Relaxed point defects in ZnMgGa2Al2Te2Se6 (Cmm2)

Each is one defect in a periodic cell, named by the atoms that it adds and removes. Nearby atoms may have rearranged, and its site needn't be the most stable one. Unless it was free, the lattice is the bulk crystal's, which may come from another functional.

Mg in place of one Se atom (Al8Ga8Mg5Se23Te8Zn4, charge -4), relaxed in r2SCAN+rVV10:
56
Lattice="7.8382 -7.9446 0 -7.8382 -7.9446 0 0 0 -11.6076" pbc="T T T"
Zn -0.029 -7.897 -11.539
Zn -3.776 -4.021 -11.468
Zn 7.723 -8 -11.338
Te 1.828 -4.027 -10.28
Te -1.784 -11.999 -10.181
Te 2.17 -7.989 -10.152
Te -2.236 -7.947 -10.179
Te 1.814 -12.002 -10.108
Te -5.796 -8.209 -9.852
Te -1.729 -3.919 -9.918
Te 5.729 -8.278 -9.705
Ga -1.937 -9.974 -8.571
Ga 1.915 -5.934 -8.568
Ga 1.996 -9.98 -8.474
Ga -5.805 -6.067 -8.471
Ga -1.919 -6.01 -8.466
Ga 5.726 -6.03 -8.531
Ga 1.672 -2.387 -8.029
Ga -1.563 -2.226 -7.67
Se -3.71 -10.251 -7.09
Se 0.004 -9.731 -7.116
Se -0.031 -13.821 -7.049
Se 0.027 -5.98 -7.011
Se 3.848 -5.827 -7.028
Se 3.725 -10.186 -6.894
Se -3.908 -5.919 -6.944
Mg 0.291 -3.605 -5.751
Mg -3.975 -8.185 -5.739
Mg 3.549 -7.997 -5.695
Mg 0.11 -11.725 -5.489
Se -6.243 -9.18 -4.964
Mg 0.101 -15.136 -4.822
Se 2.194 -4.464 -4.313
Se 5.623 -8.107 -4.155
Se -1.908 -3.965 -4.165
Se -2.015 -11.807 -4.093
Se -2.02 -7.891 -4.094
Se 1.662 -8.187 -4.013
Se 2.11 -12.033 -3.915
Al -1.568 -13.872 -2.812
Al 2.014 -6.122 -2.787
Al -2.013 -9.865 -2.702
Al -1.958 -5.898 -2.697
Al -1.997 -2.074 -2.718
Al 1.548 -14.108 -2.599
Al 1.971 -10.067 -2.601
Al -5.95 -8.759 -2.591
Se 4.097 -6.134 -1.471
Se -3.992 -9.846 -1.386
Se 0.011 -1.91 -1.385
Se -3.888 -5.957 -1.303
Se 0.043 -5.892 -1.334
Se -0.059 -10.01 -1.242
Se 3.951 -9.885 -1.214
Se -0.119 -13.759 -0.867
Zn 3.923 -4.088 -0.172

Mg in place of one Se atom (Al8Ga8Mg5Se23Te8Zn4, charge +3, atomic moments summing to 0.6 μB), loosely relaxed in r2SCAN+rVV10:
56
Lattice="7.8382 -7.9446 0 -7.8382 -7.9446 0 0 0 -11.6076" pbc="T T T"
Zn -3.829 -11.933 -11.601
Zn 7.789 -7.959 -11.561
Zn 0.007 -7.943 -11.537
Te -2.2 -7.96 -10.119
Te 2.204 -7.965 -10.096
Te 1.863 -3.975 -10.118
Te -1.876 -3.931 -10.123
Te 1.57 -11.923 -9.966
Te -5.751 -7.878 -10.028
Te -1.647 -11.968 -9.859
Te 5.73 -7.78 -9.946
Ga -5.724 -9.957 -8.471
Ga 5.747 -9.907 -8.479
Ga -1.966 -5.95 -8.475
Ga 1.941 -9.866 -8.376
Ga -1.896 -9.833 -8.369
Ga 2.06 -5.957 -8.431
Ga 1.85 -13.94 -8.279
Ga -1.589 -13.975 -8.042
Se 0.012 -1.954 -7.085
Se 0.026 -6.119 -7.041
Se -3.934 -5.734 -6.97
Se -3.862 -10.072 -6.937
Se 3.896 -10.099 -6.936
Se 0.025 -9.683 -6.896
Se 4.005 -5.742 -6.929
Mg -0.028 -15.561 -5.913
Mg -3.806 -7.884 -5.612
Mg 3.784 -7.901 -5.623
Mg -0.036 -11.766 -5.488
Mg 0 -4.063 -5.531
Se -2.152 -11.892 -4.117
Se 2.088 -11.908 -4.116
Se -5.94 -7.909 -4.109
Se 1.772 -7.913 -4.076
Se 5.911 -7.914 -4.109
Se -2.122 -4.001 -4.11
Se 2.102 -3.984 -4.087
Se -1.808 -7.916 -4.046
Al -1.975 -13.827 -2.693
Al 1.951 -13.832 -2.682
Al -1.961 -9.897 -2.687
Al 1.92 -9.905 -2.716
Al 1.946 -5.952 -2.669
Al -1.95 -5.948 -2.658
Al -1.975 -2.058 -2.711
Al 1.941 -2.046 -2.691
Se -0.016 -13.821 -1.295
Se -0.011 -10.035 -1.262
Se -3.933 -9.822 -1.264
Se 3.891 -9.824 -1.303
Se -3.956 -6.058 -1.258
Se 3.947 -6.074 -1.265
Se -0.025 -2.063 -1.296
Se 0.005 -5.846 -1.228
Zn 3.822 -11.908 -0.002

Mg in place of one Se atom (Al8Ga8Mg5Se23Te8Zn4, charge +1, atomic moments summing to 0.6 μB), relaxed in r2SCAN+rVV10:
56
Lattice="7.8382 -7.9446 0 -7.8382 -7.9446 0 0 0 -11.6076" pbc="T T T"
Zn -0.004 -15.848 -11.468
Zn -3.867 -11.942 -11.473
Zn 3.856 -11.929 -11.473
Zn 0.001 -7.965 -11.539
Te 2.186 -7.954 -10.11
Te -2.198 -7.944 -10.133
Te -1.77 -3.931 -10.113
Te 1.74 -3.945 -10.131
Te -1.754 -11.99 -9.935
Te 1.733 -11.992 -9.938
Te -5.744 -7.784 -9.895
Te 5.718 -7.78 -9.912
Ga -5.758 -9.934 -8.479
Ga 5.769 -9.914 -8.474
Ga -1.951 -5.952 -8.47
Ga 1.96 -5.949 -8.466
Ga -1.931 -9.902 -8.45
Ga 1.953 -9.917 -8.436
Ga -1.849 -13.853 -8.009
Ga 1.843 -13.85 -7.988
Se -3.876 -10.081 -6.958
Se 0.01 -9.781 -6.96
Se 0.004 -6.126 -7.032
Se 0.006 -1.903 -7.041
Se 3.9 -10.086 -6.948
Se -3.769 -5.745 -6.905
Se 3.774 -5.736 -6.899
Mg 0.009 -15.369 -6.098
Mg 0.005 -12.012 -5.745
Mg -3.784 -7.912 -5.621
Mg 3.781 -7.91 -5.627
Mg 0 -4.044 -5.548
Se -2.059 -11.915 -4.161
Se 5.949 -7.893 -4.15
Se 2.045 -11.921 -4.143
Se -5.946 -7.904 -4.14
Se 1.786 -7.941 -4.059
Se -2.095 -3.974 -4.089
Se 2.083 -3.97 -4.069
Se -1.799 -7.937 -4.038
Al -1.955 -13.828 -2.708
Al 1.965 -13.838 -2.7
Al -1.933 -9.94 -2.701
Al 1.93 -9.943 -2.711
Al -1.953 -5.951 -2.666
Al 1.963 -5.961 -2.671
Al -1.957 -2.015 -2.703
Al 1.957 -2.011 -2.689
Se 0.004 -13.819 -1.299
Se 0.002 -10.063 -1.253
Se -3.913 -9.87 -1.285
Se 3.907 -9.866 -1.303
Se -3.938 -6.037 -1.272
Se 3.953 -6.045 -1.281
Se -0.005 -1.992 -1.282
Se 0.01 -5.86 -1.245

Mg in place of one Se atom (Al8Ga8Mg5Se23Te8Zn4, charge -1, atomic moments summing to 0.4 μB), relaxed in r2SCAN+rVV10:
56
Lattice="7.8382 -7.9446 0 -7.8382 -7.9446 0 0 0 -11.6076" pbc="T T T"
Zn -3.851 -11.935 -11.468
Zn 3.869 -11.93 -11.473
Zn -0.011 -7.964 -11.506
Zn 0.004 -15.858 -11.43
Te -2.184 -7.961 -10.091
Te 2.138 -7.947 -10.059
Te -1.759 -3.954 -10.099
Te 1.758 -3.943 -10.11
Te -1.764 -12.034 -9.954
Te 1.758 -12.012 -9.975
Te -5.689 -7.781 -9.97
Te 5.649 -7.815 -10.049
Ga -1.922 -9.971 -8.45
Ga -5.779 -9.866 -8.511
Ga 5.791 -9.857 -8.53
Ga 1.934 -9.972 -8.442
Ga -1.937 -5.96 -8.433
Ga 1.962 -5.934 -8.42
Ga -1.713 -13.951 -7.975
Ga 1.734 -13.882 -7.92
Se -3.898 -10.077 -6.977
Se 3.92 -10.077 -6.986
Se 0.009 -6.091 -6.991
Se -0.001 -1.783 -7.042
Se 0.006 -9.94 -6.934
Se -3.756 -5.762 -6.933
Se 3.796 -5.769 -6.934
Mg -0.009 -15.19 -6.01
Mg 0.002 -12.248 -5.715
Mg -3.796 -7.907 -5.644
Mg 3.781 -7.913 -5.648
Mg -0.013 -3.956 -5.587
Se -2.076 -11.856 -4.139
Se 2.054 -11.856 -4.127
Se -5.93 -7.931 -4.128
Se 1.791 -7.934 -4.054
Se 5.909 -7.936 -4.116
Se -2.086 -3.954 -4.082
Se 2.059 -3.959 -4.078
Se -1.81 -7.934 -4.04
Al -1.949 -13.815 -2.754
Al 1.939 -13.818 -2.763
Al -5.853 -9.95 -2.679
Al -1.939 -9.928 -2.681
Al 1.954 -9.921 -2.683
Al -1.964 -5.945 -2.685
Al 1.959 -5.949 -2.688
Al -1.963 -2.007 -2.671
Se 0 -13.842 -1.332
Se -3.904 -9.857 -1.257
Se 3.922 -9.84 -1.257
Se -3.953 -6.02 -1.311
Se 3.948 -6.023 -1.309
Se 0 -5.873 -1.261
Se 0.014 -1.994 -1.287
Se 0.006 -10.035 -1.245

Mg in place of one Se atom (Al8Ga8Mg5Se23Te8Zn4, charge -3, atomic moments summing to 0.5 μB), loosely relaxed in r2SCAN+rVV10:
56
Lattice="7.8382 -7.9446 0 -7.8382 -7.9446 0 0 0 -11.6076" pbc="T T T"
Zn -3.991 -4.09 -11.594
Zn 0.033 -15.819 -11.475
Zn 0.028 -7.938 -11.471
Zn -3.863 -11.971 -11.407
Te -2.139 -7.933 -10.078
Te -5.637 -7.815 -10.067
Te -1.794 -4.002 -10.143
Te 1.742 -3.957 -10.072
Te -1.726 -12.074 -9.993
Te 1.788 -12.03 -10.007
Te 2.166 -7.955 -10.004
Te 5.729 -7.753 -10.045
Ga 5.727 -9.864 -8.552
Ga -1.948 -10.016 -8.479
Ga -5.785 -9.837 -8.485
Ga 1.935 -10.027 -8.408
Ga -1.957 -5.939 -8.405
Ga 1.99 -5.928 -8.365
Ga 1.652 -13.972 -7.991
Ga -1.551 -13.945 -7.928
Se -0.023 -1.71 -7.063
Se -3.882 -10.143 -6.959
Se -0.029 -10.023 -6.957
Se 0.005 -6.039 -6.96
Se 3.89 -10.117 -6.917
Se -3.81 -5.835 -6.925
Se 3.869 -5.813 -6.928
Mg 0.112 -15.145 -5.775
Mg -3.75 -7.989 -5.647
Mg 3.777 -7.947 -5.628
Mg 0.01 -3.864 -5.603
Mg 0.063 -12.255 -5.53
Se 2.161 -11.556 -4.191
Se -2.098 -11.823 -4.089
Se -5.828 -8.156 -4.136
Se 5.887 -7.95 -4.086
Se 2.071 -3.977 -4.074
Se -2.042 -3.941 -4.075
Se -1.785 -7.943 -4.012
Se 1.786 -7.853 -4.046
Al 1.541 -13.753 -3.291
Al -1.989 -13.812 -2.723
Al 2.011 -9.795 -2.653
Al -2.059 -5.948 -2.668
Al 1.894 -5.912 -2.669
Al -1.949 -2.009 -2.654
Al -1.917 -9.917 -2.636
Al 2.038 -2.074 -2.636
Se -4.179 -5.964 -1.575
Se -0.023 -13.815 -1.381
Se 3.88 -6.016 -1.298
Se 0.035 -2.002 -1.274
Se 0.056 -10 -1.225
Se -3.87 -9.891 -1.196
Se 3.972 -9.812 -1.203
Se -0.066 -5.864 -1.242

Mg in place of one Te atom (Al8Ga8Mg5Se24Te7Zn4, charge +2), loosely relaxed in r2SCAN+rVV10:
56
Lattice="7.8382 -7.9446 0 -7.8382 -7.9446 0 0 0 -11.6076" pbc="T T T"
Zn 0.033 -7.942 -11.54
Zn 3.881 -11.866 -11.385
Zn 3.879 -4.019 -11.386
Mg -4.48 -7.934 -11.094
Te 1.739 -12.17 -9.991
Te -1.757 -11.892 -10.021
Te 2.112 -7.944 -9.977
Te 5.709 -7.943 -10.013
Te -1.757 -3.993 -10.019
Te 1.741 -3.717 -9.988
Te -2.084 -7.944 -9.887
Ga -5.845 -9.433 -8.458
Ga -5.842 -6.458 -8.462
Ga -1.943 -13.884 -8.358
Ga 1.945 -10.058 -8.368
Ga 1.944 -5.831 -8.368
Ga -1.943 -2.001 -8.358
Ga -1.992 -10.013 -8.261
Ga -1.993 -5.874 -8.262
Se 0.016 -14.133 -6.962
Se 0.015 -1.754 -6.958
Se 3.928 -10.12 -6.929
Se -4.011 -10.03 -6.93
Se 0.004 -9.802 -6.89
Se 0.002 -6.085 -6.89
Se -4.011 -5.855 -6.93
Se 3.927 -5.767 -6.93
Mg 0.006 -11.977 -5.555
Mg 3.888 -7.943 -5.562
Mg 0.006 -3.911 -5.554
Mg -3.891 -7.942 -5.471
Se -6.051 -7.943 -4.063
Se -2.112 -11.888 -4.041
Se 2.079 -11.904 -4.045
Se -1.817 -7.943 -3.994
Se 1.812 -7.941 -4.03
Se 5.958 -7.942 -4.019
Se -2.113 -3.997 -4.04
Se 2.079 -3.98 -4.044
Al 1.887 -13.889 -2.722
Al 5.793 -9.945 -2.672
Al 5.792 -5.938 -2.671
Al 1.889 -1.995 -2.72
Al -1.923 -9.92 -2.639
Al 1.943 -9.923 -2.644
Al -1.92 -5.965 -2.64
Al 1.944 -5.961 -2.643
Se -0.033 -13.764 -1.254
Se -0.033 -2.116 -1.254
Se -0.008 -10.033 -1.186
Se -3.993 -9.878 -1.228
Se 3.884 -9.854 -1.193
Se -3.993 -6.003 -1.233
Se 3.884 -6.033 -1.192
Se -0.007 -5.85 -1.185
Zn 7.47 -7.94 -0.215

Mg in place of one Te atom (Al8Ga8Mg5Se24Te7Zn4, charge +4), loosely relaxed in r2SCAN+rVV10:
56
Lattice="7.8382 -7.9446 0 -7.8382 -7.9446 0 0 0 -11.6076" pbc="T T T"
Zn -0.028 -7.942 -11.542
Zn 3.929 -11.748 -11.392
Zn 3.927 -4.132 -11.393
Te 1.722 -12.002 -10.062
Te 2.131 -7.947 -10.07
Te 1.721 -3.886 -10.058
Te -1.739 -11.915 -10.033
Te 5.785 -7.944 -9.982
Te -1.735 -3.974 -10.032
Te -2.136 -7.94 -9.839
Ga -1.942 -13.878 -8.351
Ga 1.955 -9.914 -8.384
Ga 1.953 -5.978 -8.386
Ga -1.938 -2.012 -8.351
Ga -1.934 -10.052 -8.284
Ga -1.938 -5.833 -8.28
Ga 2.002 -13.424 -7.983
Ga 2.009 -2.467 -7.982
Se 0.026 -14.081 -6.858
Se 3.918 -10.097 -6.944
Se 0.018 -9.757 -6.903
Se 0.017 -6.126 -6.901
Se 3.913 -5.791 -6.944
Se 0.033 -1.807 -6.861
Se -3.837 -10.107 -6.78
Se -3.845 -5.784 -6.779
Mg -0.071 -11.883 -5.478
Mg 3.851 -7.944 -5.532
Mg -0.069 -3.999 -5.476
Mg -3.968 -7.946 -5.422
Se -2.184 -11.912 -4.072
Se 2.041 -11.868 -4.066
Se -6.108 -7.942 -4.057
Se 1.758 -7.941 -4.052
Se 5.957 -7.942 -4.064
Se -2.185 -3.972 -4.074
Se 2.043 -4.014 -4.064
Se -1.856 -7.943 -4.003
Al 1.817 -13.855 -2.762
Al 1.814 -2.027 -2.761
Al -1.917 -9.956 -2.693
Al 5.776 -9.93 -2.701
Al 5.775 -5.954 -2.701
Al -1.914 -5.927 -2.696
Al 1.916 -9.898 -2.648
Al 1.916 -5.985 -2.648
Se -0.068 -13.739 -1.265
Se -4.005 -10.052 -1.337
Se -4.001 -5.827 -1.339
Se -0.07 -2.143 -1.262
Se -0.037 -10.039 -1.192
Se 3.875 -9.784 -1.222
Se 3.875 -6.098 -1.221
Se -0.036 -5.845 -1.191
Zn 7.449 -7.94 -0.301
Mg -4.047 -7.938 -0.049

Mg in place of one Te atom (Al8Ga8Mg5Se24Te7Zn4, charge -2), loosely relaxed in r2SCAN+rVV10:
56
Lattice="7.8382 -7.9446 0 -7.8382 -7.9446 0 0 0 -11.6076" pbc="T T T"
Zn -0.026 -7.944 -11.462
Zn 3.814 -11.83 -11.413
Zn -7.344 -7.945 -11.365
Zn 3.813 -4.057 -11.413
Mg -4.867 -7.945 -10.836
Te 1.644 -11.932 -10.089
Te 5.907 -7.944 -10.13
Te 1.643 -3.955 -10.088
Te -1.841 -11.888 -10
Te 2.162 -7.944 -10.037
Te -1.84 -4 -10
Te -2.216 -7.945 -9.878
Ga -5.619 -9.488 -8.636
Ga -5.617 -6.4 -8.639
Ga -1.872 -13.96 -8.393
Ga 1.967 -10.003 -8.449
Ga 1.967 -5.885 -8.449
Ga -1.873 -1.929 -8.393
Ga -1.996 -9.999 -8.212
Ga -1.995 -5.889 -8.213
Se 0.084 -14.068 -7.019
Se 3.946 -10.06 -6.995
Se 3.946 -5.829 -6.995
Se 0.083 -1.821 -7.017
Se 0.059 -9.78 -6.918
Se 0.06 -6.108 -6.918
Se -3.851 -10.178 -6.744
Se -3.851 -5.711 -6.745
Mg -0.026 -11.979 -5.612
Mg -3.928 -7.944 -5.567
Mg 3.867 -7.944 -5.595
Mg -0.026 -3.91 -5.612
Se -2.13 -11.9 -4.086
Se 5.942 -7.944 -4.095
Se -2.131 -3.988 -4.086
Se 2.016 -11.913 -4.032
Se -6.029 -7.944 -4.045
Se -1.887 -7.944 -4.007
Se 1.79 -7.944 -4.05
Se 2.016 -3.976 -4.033
Al 1.842 -13.903 -2.653
Al -2.001 -9.937 -2.672
Al 1.902 -9.931 -2.652
Al 5.837 -9.931 -2.703
Al -2.001 -5.951 -2.671
Al 1.902 -5.957 -2.652
Al 5.838 -5.957 -2.703
Al 1.842 -1.986 -2.654
Se -0.093 -13.833 -1.272
Se 3.881 -9.836 -1.275
Se 3.881 -6.052 -1.275
Se -0.094 -2.056 -1.273
Se -0.069 -9.998 -1.229
Se -3.99 -9.897 -1.233
Se -3.99 -5.991 -1.233
Se -0.069 -5.891 -1.229

Mg in place of one Te atom (Al8Ga8Mg5Se24Te7Zn4, charge -4), loosely relaxed in r2SCAN+rVV10:
56
Lattice="7.8382 -7.9446 0 -7.8382 -7.9446 0 0 0 -11.6076" pbc="T T T"
Zn 0.007 -8.004 -11.474
Zn 3.853 -11.746 -11.428
Zn 3.854 -4.035 -11.384
Zn -7.278 -7.926 -11.347
Mg -4.798 -7.833 -10.78
Te 5.954 -7.919 -10.151
Te -1.743 -3.935 -10.201
Te 1.695 -3.95 -10.053
Te 1.73 -12.009 -10.036
Te -1.78 -11.928 -10.026
Te -2.133 -7.969 -10.013
Te 2.181 -7.905 -10.019
Ga -5.614 -9.435 -8.613
Ga 2.023 -10.007 -8.485
Ga -1.811 -1.988 -8.512
Ga 5.911 -6.014 -8.376
Ga 1.805 -5.896 -8.36
Ga -1.922 -9.949 -8.334
Ga -5.371 -6.402 -8.326
Ga -2.652 -5.77 -8.255
Se 4.022 -10.102 -7.051
Se -0.012 -14.071 -6.988
Se 0.108 -9.771 -6.972
Se -0.176 -6.059 -7.024
Se 3.883 -5.863 -6.985
Se 0.078 -1.823 -7.029
Se -3.74 -10.19 -6.816
Se -4.28 -5.711 -6.077
Mg -0.047 -3.955 -5.673
Mg -0.036 -11.961 -5.649
Mg 3.904 -7.993 -5.628
Mg -3.93 -8.056 -5.49
Se -2.123 -11.891 -4.076
Se 5.953 -7.964 -4.088
Se 1.802 -7.918 -4.108
Se 2.002 -3.99 -4.065
Se 1.972 -11.82 -4.041
Se -6.046 -8.062 -4.033
Se -1.858 -7.985 -3.97
Se -2.096 -3.965 -4.045
Al 1.921 -13.916 -2.823
Al -1.957 -13.902 -2.717
Al 1.861 -9.874 -2.673
Al 5.843 -9.921 -2.657
Al -1.972 -5.959 -2.674
Al 1.944 -5.964 -2.7
Al -1.994 -9.958 -2.622
Al 1.817 -2.046 -2.629
Se -0.002 -13.859 -1.366
Se 3.843 -9.776 -1.298
Se -3.984 -5.956 -1.293
Se 3.914 -6.02 -1.296
Se -0.01 -5.935 -1.257
Se -0.041 -10.035 -1.213
Se -4.002 -9.905 -1.221
Se -0.094 -2.077 -1.225

Mg in place of one Te atom (Al8Ga8Mg5Se24Te7Zn4, charge +1, atomic moments summing to 0.5 μB), loosely relaxed in r2SCAN+rVV10:
56
Lattice="7.8382 -7.9446 0 -7.8382 -7.9446 0 0 0 -11.6076" pbc="T T T"
Zn -7.63 -7.944 -11.6
Zn -0.021 -7.943 -11.52
Zn 3.884 -11.903 -11.399
Zn 3.886 -3.98 -11.4
Mg -4.764 -7.941 -11.203
Te 5.885 -7.943 -10.1
Te 1.762 -12.279 -9.96
Te -1.755 -11.887 -10.013
Te -2.242 -7.942 -9.955
Te 2.105 -7.943 -10.004
Te -1.755 -3.999 -10.012
Te 1.762 -3.606 -9.961
Ga -1.929 -13.924 -8.389
Ga 1.938 -10.089 -8.412
Ga 1.938 -5.797 -8.413
Ga -1.927 -1.962 -8.388
Ga -2.024 -9.983 -8.283
Ga -5.84 -9.33 -8.335
Ga -5.84 -6.558 -8.335
Ga -2.025 -5.902 -8.282
Se 3.926 -10.097 -6.975
Se 3.925 -5.788 -6.975
Se -0.027 -14.114 -6.905
Se -3.977 -10.049 -6.862
Se -0.002 -9.787 -6.937
Se -0.002 -6.099 -6.937
Se -3.979 -5.836 -6.862
Se -0.026 -1.772 -6.904
Mg -0.027 -11.94 -5.558
Mg 3.874 -7.943 -5.578
Mg -0.027 -3.946 -5.558
Mg -3.866 -7.942 -5.44
Se 2.055 -11.881 -4.059
Se -6.043 -7.942 -4.073
Se 2.056 -4.004 -4.059
Se -2.129 -11.897 -4.042
Se -1.785 -7.942 -3.989
Se 1.815 -7.942 -4.02
Se 5.928 -7.942 -4.023
Se -2.13 -3.988 -4.042
Al 1.859 -13.874 -2.731
Al 5.805 -9.931 -2.654
Al 5.805 -5.953 -2.653
Al 1.86 -2.011 -2.731
Al -1.925 -9.931 -2.649
Al 1.934 -9.924 -2.631
Al -1.925 -5.953 -2.649
Al 1.934 -5.961 -2.631
Se -0.04 -13.785 -1.271
Se -3.989 -9.89 -1.283
Se -3.989 -5.993 -1.283
Se -0.04 -2.101 -1.272
Se -0.02 -10.038 -1.18
Se 3.874 -9.867 -1.187
Se 3.874 -6.017 -1.187
Se -0.02 -5.846 -1.179

Mg in place of one Te atom (Al8Ga8Mg5Se24Te7Zn4, charge +3, atomic moments summing to 0.4 μB), loosely relaxed in r2SCAN+rVV10:
56
Lattice="7.8382 -7.9446 0 -7.8382 -7.9446 0 0 0 -11.6076" pbc="T T T"
Zn 0.003 -7.943 -11.569
Zn 3.916 -11.821 -11.434
Zn 3.917 -4.059 -11.434
Mg -4.483 -7.925 -11.186
Te 1.724 -11.984 -10.067
Te 1.723 -3.891 -10.064
Te -1.758 -11.908 -10.03
Te 2.122 -7.946 -10.02
Te 5.729 -7.945 -10.012
Te -1.757 -3.981 -10.03
Te -2.105 -7.944 -9.9
Ga -1.956 -13.887 -8.365
Ga 1.964 -9.968 -8.356
Ga 1.955 -5.929 -8.359
Ga -1.954 -2.003 -8.365
Ga 1.98 -13.859 -8.309
Ga -1.946 -10.016 -8.294
Ga -1.957 -5.871 -8.292
Ga 1.983 -2.108 -8.23
Se 0.014 -14.107 -6.931
Se -3.909 -10.072 -6.86
Se 3.933 -10.109 -6.923
Se 0.013 -9.782 -6.892
Se 0.006 -6.103 -6.894
Se -3.935 -5.808 -6.887
Se 3.924 -5.775 -6.929
Se 0.009 -1.781 -6.908
Mg -0.021 -11.936 -5.512
Mg -3.94 -7.928 -5.455
Mg 3.88 -7.94 -5.539
Mg -0.027 -3.96 -5.499
Se 2.075 -11.898 -4.052
Se -6.077 -7.94 -4.059
Se 1.786 -7.94 -4.05
Se -2.14 -11.888 -4.042
Se -1.84 -7.939 -4.005
Se 5.972 -7.939 -4.042
Se -2.145 -3.994 -4.04
Se 2.076 -3.983 -4.049
Al 1.87 -13.877 -2.725
Al -1.934 -9.918 -2.651
Al 1.936 -9.914 -2.659
Al 5.799 -9.935 -2.684
Al 1.939 -5.968 -2.657
Al 5.801 -5.944 -2.683
Al 1.872 -2.001 -2.723
Al -1.93 -5.961 -2.649
Se -0.038 -13.759 -1.247
Se -0.016 -10.035 -1.2
Se -3.999 -9.91 -1.242
Se 3.886 -9.814 -1.219
Se 3.888 -6.066 -1.217
Se -3.997 -5.963 -1.249
Se -0.012 -5.847 -1.197
Se -0.04 -2.119 -1.249
Zn 7.537 -7.939 -0.195

Mg in place of one Te atom (Al8Ga8Mg5Se24Te7Zn4, charge -1, atomic moments summing to 0.6 μB), loosely relaxed in r2SCAN+rVV10:
56
Lattice="7.8382 -7.9446 0 -7.8382 -7.9446 0 0 0 -11.6076" pbc="T T T"
Zn -0.076 -7.944 -11.501
Zn 3.869 -11.87 -11.422
Zn -7.383 -7.944 -11.403
Zn 3.869 -4.019 -11.422
Mg -4.871 -7.944 -10.987
Te 2.106 -7.944 -10.059
Te 5.891 -7.944 -10.14
Te 1.748 -12.112 -10.008
Te -1.773 -11.89 -10.019
Te -1.773 -3.998 -10.019
Te 1.747 -3.776 -10.009
Te -2.263 -7.944 -9.905
Ga 1.959 -10.036 -8.456
Ga -5.726 -9.357 -8.462
Ga -5.726 -6.531 -8.463
Ga 1.959 -5.852 -8.455
Ga -1.895 -13.955 -8.411
Ga -1.895 -1.933 -8.411
Ga -2.007 -10.003 -8.249
Ga -2.007 -5.886 -8.25
Se 0.023 -14.089 -6.963
Se 3.937 -10.067 -7.008
Se 3.938 -5.822 -7.007
Se 0.023 -1.799 -6.963
Se 0.04 -9.781 -6.942
Se 0.04 -6.107 -6.942
Se -3.904 -10.124 -6.8
Se -3.904 -5.764 -6.801
Mg -0.024 -11.958 -5.597
Mg 3.874 -7.944 -5.598
Mg -0.025 -3.931 -5.597
Mg -3.888 -7.944 -5.505
Se -2.135 -11.895 -4.092
Se -6.024 -7.944 -4.053
Se 5.938 -7.944 -4.081
Se -2.135 -3.993 -4.092
Se 2.032 -11.902 -4.048
Se -1.826 -7.944 -4.005
Se 1.809 -7.944 -4.039
Se 2.032 -3.986 -4.048
Al 1.844 -13.891 -2.677
Al -1.968 -9.942 -2.674
Al 5.83 -9.935 -2.7
Al 5.83 -5.953 -2.699
Al -1.968 -5.946 -2.674
Al 1.844 -1.997 -2.677
Al 1.92 -9.932 -2.648
Al 1.92 -5.956 -2.648
Se -0.086 -13.824 -1.284
Se -3.976 -9.892 -1.263
Se -3.976 -5.997 -1.263
Se -0.086 -2.064 -1.284
Se -0.047 -10.02 -1.214
Se 3.885 -9.854 -1.246
Se 3.885 -6.034 -1.246
Se -0.047 -5.868 -1.214

Zn in place of one Se atom (Al8Ga8Mg4Se23Te8Zn5, charge +2), relaxed in r2SCAN+rVV10:
56
Lattice="7.8382 -7.9446 0 -7.8382 -7.9446 0 0 0 -11.6076" pbc="T T T"
Zn 3.919 -11.912 -11.535
Zn 0.001 -7.942 -11.5
Zn 3.92 -3.974 -11.498
Te 1.741 -11.922 -10.053
Te 1.737 -3.999 -10.066
Te -1.759 -11.919 -10.01
Te -5.752 -7.941 -10.03
Te -2.18 -7.925 -10.039
Te 2.161 -7.946 -10.02
Te 5.661 -7.889 -10.046
Te -1.772 -3.966 -10.045
Ga -5.767 -10.017 -8.407
Ga 5.779 -9.951 -8.425
Ga -1.963 -9.911 -8.39
Ga 1.984 -9.937 -8.382
Ga -1.896 -5.954 -8.373
Ga 1.974 -5.957 -8.364
Ga -5.65 -5.9 -8.426
Ga 5.797 -5.906 -8.333
Zn 0.038 -15.144 -7.799
Se 0.01 -9.794 -6.957
Se 0.012 -1.704 -7.03
Se -3.889 -10.097 -6.903
Se 3.913 -10.105 -6.905
Se 0.031 -6.025 -6.895
Se -3.857 -5.768 -6.878
Se 3.908 -5.769 -6.867
Mg -3.904 -7.946 -5.504
Mg 3.9 -7.946 -5.511
Mg 0.002 -3.872 -5.483
Mg -0.012 -11.711 -5.335
Se -6.024 -7.925 -4.073
Se 6.023 -7.919 -4.078
Se -2.107 -3.951 -4.062
Se -2.155 -11.893 -4.05
Se 2.127 -11.906 -4.034
Se -1.821 -7.937 -4.027
Se 1.811 -7.932 -4.048
Se 2.095 -3.945 -4.038
Al -5.885 -9.907 -2.662
Al 5.872 -9.91 -2.682
Al -5.877 -5.959 -2.661
Al -1.951 -5.94 -2.659
Al 1.946 -5.945 -2.657
Al 5.861 -5.95 -2.674
Al -1.977 -9.897 -2.619
Al 1.958 -9.897 -2.638
Se -0.01 -13.768 -1.257
Se -0.002 -10.024 -1.212
Se -3.941 -9.819 -1.202
Se 3.926 -9.821 -1.235
Se -3.921 -6.043 -1.24
Se 3.918 -6.037 -1.242
Se -0.001 -5.858 -1.222
Se -0.01 -2.073 -1.246
Zn 7.78 -7.916 -0.012
